Relaxed structures: Fm-3m HgF2(100) on I4/mmm SnF4(001)

1 cell of HgF2(100) on 1 of SnF4(001), with [01-1] along [100]; the film is strained by +3.8% and +3.8% in the plane and −3.2% along its normal. The learned potential PET-MAD placed the film on the substrate, for up to three pairs of terminations. DFT then relaxed up to 6 Å on each side of the interface, with the rest of the substrate held and the rest of the film rigid, and the same atoms of each slab alone.

The interface (36 F, 8 Hg and 5 Sn atoms), relaxed in r2SCAN+rVV10:
49
Lattice="4.0647 0 0 0 4.0647 0 0 0 56" pbc="T T F"
F 4.053 0 7.545
F 4.063 2.03 9.407
F 2.028 4.061 9.407
Sn 4.061 4.061 9.422
F 4.061 0.003 11.312
F 2.03 2.034 11.445
F 2.032 0 13.337
F 0 2.032 13.337
Sn 2.032 2.032 13.337
F 0 0 15.24
F 2.032 2.032 15.237
Sn 0 0 17.14
F 2.032 0 17.14
F 0 2.032 17.14
F 0 0 19.04
F 2.032 2.032 19.043
F 2.032 0 20.943
F 0 2.032 20.943
Sn 2.032 2.032 20.943
F 2.033 2.032 22.831
F 4.061 4.062 22.936
F 0.012 2.029 24.841
F 2.026 4.062 24.812
Sn 4.05 4.061 24.824
F 0.04 4.06 26.721
F 2.166 2.027 26.902
Hg 0.709 2.026 28.3
F 3.153 2.025 29.616
F 1.06 4.058 29.698
Hg 2.814 4.056 31.008
F 2.583 2.022 32.331
F 0.526 4.054 32.351
Hg 0.603 2.021 33.667
F 2.635 2.021 35.008
F 0.603 4.054 35.008
Hg 2.635 4.054 36.348
F 2.635 2.021 37.688
F 0.603 4.054 37.688
Hg 0.603 2.021 39.029
F 2.635 2.021 40.369
F 0.603 4.054 40.369
Hg 2.635 4.054 41.709
F 2.635 2.021 43.049
F 0.603 4.054 43.049
Hg 0.33 2.012 44.39
F 2.048 2.019 45.717
F 3.994 4.044 45.769
Hg 2.448 4.052 47.155
F 0.846 4.048 48.353

The strained slab of Fm-3m HgF2(100) alone (16 F and 8 Hg atoms), relaxed in r2SCAN+rVV10:
24
Lattice="4.0647 0 0 0 4.0647 0 0 0 34.56" pbc="T T F"
F 2.917 2.011 6.658
Hg 0.438 2.01 7.856
F 1.982 2.012 9.224
F 0.032 4.045 9.262
Hg 2.39 4.045 10.6
F 2.638 2.013 11.936
F 0.628 4.045 11.934
Hg 0.569 2.013 13.266
F 2.601 2.013 14.606
F 0.569 4.046 14.606
Hg 2.601 4.046 15.946
F 2.601 2.013 17.287
F 0.569 4.046 17.287
Hg 0.569 2.013 18.627
F 2.601 2.013 19.967
F 0.569 4.046 19.967
Hg 2.601 4.046 21.307
F 2.601 2.013 22.648
F 0.569 4.046 22.648
Hg 0.296 2.004 23.988
F 2.014 2.011 25.316
F 3.96 4.036 25.367
Hg 2.413 4.044 26.753
F 0.812 4.04 27.951
